Relaxed crystal structures

HfV3WOs (R3m), relaxed in r2SCAN:
{"group": "R3m", "cell": {"a": 5.049, "c": 12.379}, "sites": [["Hf", "3a", 0, 0, 0.375], ["W", "3a", 0, 0, 0.6269], ["Os", "3a", 0, 0, 0.0014], ["V", "9b", 0.4993, 0.5007, 0.501]]}

HfV3MoOs (R3m), relaxed in r2SCAN:
{"group": "R3m", "cell": {"a": 5.06, "c": 12.377}, "sites": [["Hf", "3a", 0, 0, 0.375], ["Mo", "3a", 0, 0, 0.6274], ["Os", "3a", 0, 0, 0.0017], ["V", "9b", 0.4993, 0.5007, 0.5012]]}

HfTaV2Re2 (Imm2), relaxed in r2SCAN:
{"group": "Imm2", "cell": {"a": 5.176, "b": 5.134, "c": 7.242}, "sites": [["Hf", "2a", 0, 0, 0], ["Ta", "2b", 0, 0.5, 0.2478], ["Re", "4c", 0.2499, 0, 0.3749], ["V", "4d", 0, 0.2498, 0.6245]]}

HfVOs (Imma), relaxed in r2SCAN:
{"group": "Imma", "cell": {"a": 5.38, "b": 5.093, "c": 7.088}, "sites": [["Hf", "4e", 0, 0.25, 0.6222], ["V", "4a", 0, 0, 0], ["Os", "4c", 0.25, 0.25, 0.25]]}

HfTaV2ReOs (Cm), relaxed in r2SCAN:
{"group": "Im", "cell": {"a": 5.248, "b": 5.095, "c": 7.124, "beta": 89.58}, "sites": [["Hf", "2a", 0, 0, 0], ["Ta", "2a", 0.499, 0, 0.7444], ["Re", "2a", 0.2492, 0, 0.3735], ["Os", "2a", 0.7484, 0, 0.3728], ["V", "4b", -0.001, 0.2494, 0.6225]]}
